Relaxed structures: Ag2ZnSiTe4

In Ag2ZnSiTe4, one Si atom in 5 was replaced by B or Ga. All runs used one cell of 40 atoms, in which the atoms and the lattice relaxed.

Ag2ZnSiTe4 (I-42m), relaxed in r2SCAN+SOC (our DFT code):
{"group": "I-42m", "cell": {"a": 6.086, "c": 12.95}, "sites": [["Ag", "4d", 0, 0.5, 0.25], ["Si", "2b", 0, 0, 0.5], ["Te", "8i", 0.2397, 0.2397, 0.3841], ["Zn", "2a", 0, 0, 0]]}

Ag2ZnSiTe4 (I-42m), relaxed in rev-vdW-DF2 (CP2K):
{"group": "I-42m", "cell": {"a": 6.157, "c": 13.12}, "sites": [["Ag", "4d", 0, 0.5, 0.25], ["Si", "2b", 0, 0, 0.5], ["Te", "8i", 0.2401, 0.2401, 0.3837], ["Zn", "2a", 0, 0, 0]]}

B substituting for Si in Ag2ZnSiTe4 (I-42m), 1 in 5, relaxed in r2SCAN (our DFT code):
{"group": "I-4", "cell": {"a": 13.459, "c": 12.95}, "sites": [["Ag", "2c", 0, 0.5, 0.25], ["Ag", "2d", 0, 0.5, 0.75], ["Ag", "8g", 0.0941, 0.8029, 0.7453], ["Ag", "8g", 0.1012, 0.8066, 0.2553], ["B", "2b", 0, 0, 0.5], ["Si", "8g", 0.0973, 0.3006, 0.9989], ["Te", "8g", 0.0437, 0.1316, 0.6049], ["Te", "8g", 0.0487, 0.6525, 0.8837], ["Te", "8g", 0.0513, 0.1563, 0.1167], ["Te", "8g", 0.0562, 0.6484, 0.3843], ["Te", "8g", 0.2409, 0.2521, 0.8816], ["Zn", "2a", 0, 0, 0], ["Zn", "8g", 0.0999, 0.2921, 0.5001]]}

B substituting for Si in Ag2ZnSiTe4 (I-42m), 1 in 5, relaxed in PBEsol (our DFT code):
{"group": "I-4", "cell": {"a": 13.387, "c": 12.684}, "sites": [["Ag", "2c", 0, 0.5, 0.25], ["Ag", "2d", 0, 0.5, 0.75], ["Ag", "8g", 0.0952, 0.803, 0.745], ["Ag", "8g", 0.1007, 0.8061, 0.2557], ["B", "2b", 0, 0, 0.5], ["Si", "8g", 0.0971, 0.3006, 0.9987], ["Te", "8g", 0.0435, 0.1316, 0.6061], ["Te", "8g", 0.0497, 0.6524, 0.8812], ["Te", "8g", 0.0511, 0.1555, 0.1188], ["Te", "8g", 0.0551, 0.6486, 0.3827], ["Te", "8g", 0.2416, 0.2512, 0.8796], ["Zn", "2a", 0, 0, 0], ["Zn", "8g", 0.1002, 0.2921, 0.5004]]}

B substituting for Si in Ag2ZnSiTe4 (I-42m), 1 in 5, relaxed in r2SCAN+SOC (our DFT code):
{"group": "I-4", "cell": {"a": 13.477, "c": 12.929}, "sites": [["Ag", "2c", 0, 0.5, 0.25], ["Ag", "2d", 0, 0.5, 0.75], ["Ag", "8g", 0.0943, 0.8028, 0.7452], ["Ag", "8g", 0.1011, 0.8065, 0.2554], ["B", "2b", 0, 0, 0.5], ["Si", "8g", 0.0972, 0.3006, 0.9989], ["Te", "8g", 0.0437, 0.1316, 0.605], ["Te", "8g", 0.0489, 0.6525, 0.8834], ["Te", "8g", 0.0513, 0.1562, 0.1169], ["Te", "8g", 0.0561, 0.6484, 0.3842], ["Te", "8g", 0.241, 0.2519, 0.8814], ["Zn", "2a", 0, 0, 0], ["Zn", "8g", 0.0999, 0.292, 0.5002]]}

B substituting for Si in Ag2ZnSiTe4 (I-42m), 1 in 5, relaxed in rev-vdW-DF2 (CP2K):
{"group": "I-4", "cell": {"a": 13.594, "c": 13.141}, "sites": [["Ag", "2c", 0, 0.5, 0.25], ["Ag", "2d", 0, 0.5, 0.75], ["Ag", "8g", 0.0935, 0.8022, 0.7444], ["Ag", "8g", 0.1007, 0.8083, 0.2549], ["B", "2b", 0, 0, 0.5], ["Si", "8g", 0.0974, 0.3004, 0.999], ["Te", "8g", 0.0436, 0.1318, 0.6037], ["Te", "8g", 0.0488, 0.6524, 0.8836], ["Te", "8g", 0.0523, 0.1557, 0.1172], ["Te", "8g", 0.0568, 0.6489, 0.3832], ["Te", "8g", 0.2409, 0.2515, 0.881], ["Zn", "2a", 0, 0, 0], ["Zn", "8g", 0.0994, 0.2935, 0.4989]]}

Ga substituting for Si in Ag2ZnSiTe4 (I-42m), 1 in 5, relaxed in r2SCAN (our DFT code):
{"group": "I-4", "cell": {"a": 13.571, "c": 13.023}, "sites": [["Ag", "2c", 0, 0.5, 0.25], ["Ag", "2d", 0, 0.5, 0.75], ["Ag", "8g", 0.1002, 0.7982, 0.7508], ["Ag", "8g", 0.1022, 0.8002, 0.2489], ["Ga", "2b", 0, 0, 0.5], ["Si", "8g", 0.1015, 0.2997, 0.0008], ["Te", "8g", 0.0419, 0.6516, 0.8855], ["Te", "8g", 0.0489, 0.1488, 0.6197], ["Te", "8g", 0.0522, 0.1561, 0.1166], ["Te", "8g", 0.0562, 0.6485, 0.3835], ["Te", "8g", 0.2461, 0.2522, 0.8862], ["Zn", "2a", 0, 0, 0], ["Zn", "8g", 0.0981, 0.2997, 0.5036]]}

Ga substituting for Si in Ag2ZnSiTe4 (I-42m), 1 in 5, relaxed in PBEsol (our DFT code):
{"group": "I-4", "cell": {"a": 13.502, "c": 12.756}, "sites": [["Ag", "2c", 0, 0.5, 0.25], ["Ag", "2d", 0, 0.5, 0.75], ["Ag", "8g", 0.1001, 0.7981, 0.7516], ["Ag", "8g", 0.1023, 0.7999, 0.2484], ["Ga", "2b", 0, 0, 0.5], ["Si", "8g", 0.1015, 0.2997, 0.0008], ["Te", "8g", 0.043, 0.651, 0.8839], ["Te", "8g", 0.0491, 0.1492, 0.6217], ["Te", "8g", 0.0518, 0.1553, 0.1186], ["Te", "8g", 0.0555, 0.6489, 0.3812], ["Te", "8g", 0.2471, 0.2524, 0.8842], ["Zn", "2a", 0, 0, 0], ["Zn", "8g", 0.0979, 0.2996, 0.5032]]}

Ga substituting for Si in Ag2ZnSiTe4 (I-42m), 1 in 5, relaxed in r2SCAN+SOC (our DFT code):
{"group": "I-4", "cell": {"a": 13.592, "c": 12.998}, "sites": [["Ag", "2c", 0, 0.5, 0.25], ["Ag", "2d", 0, 0.5, 0.75], ["Ag", "8g", 0.1002, 0.7982, 0.7508], ["Ag", "8g", 0.1022, 0.8002, 0.2491], ["Ga", "2b", 0, 0, 0.5], ["Si", "8g", 0.1014, 0.2995, 0.0008], ["Te", "8g", 0.042, 0.6516, 0.8854], ["Te", "8g", 0.0489, 0.1489, 0.6198], ["Te", "8g", 0.0521, 0.1559, 0.1169], ["Te", "8g", 0.0562, 0.6484, 0.3833], ["Te", "8g", 0.2462, 0.2521, 0.8861], ["Zn", "2a", 0, 0, 0], ["Zn", "8g", 0.0981, 0.2998, 0.5036]]}

Ga substituting for Si in Ag2ZnSiTe4 (I-42m), 1 in 5, relaxed in rev-vdW-DF2 (CP2K):
{"group": "I-4", "cell": {"a": 13.718, "c": 13.212}, "sites": [["Ag", "2c", 0, 0.5, 0.25], ["Ag", "2d", 0, 0.5, 0.75], ["Ag", "8g", 0.1006, 0.7985, 0.7513], ["Ag", "8g", 0.1027, 0.7999, 0.2495], ["Ga", "2b", 0, 0, 0.5], ["Si", "8g", 0.1016, 0.2995, 0.0008], ["Te", "8g", 0.0417, 0.6516, 0.885], ["Te", "8g", 0.0487, 0.1491, 0.6203], ["Te", "8g", 0.0516, 0.1562, 0.1171], ["Te", "8g", 0.056, 0.6484, 0.3834], ["Te", "8g", 0.2466, 0.2521, 0.8861], ["Zn", "2a", 0, 0, 0], ["Zn", "8g", 0.0983, 0.3002, 0.5041]]}
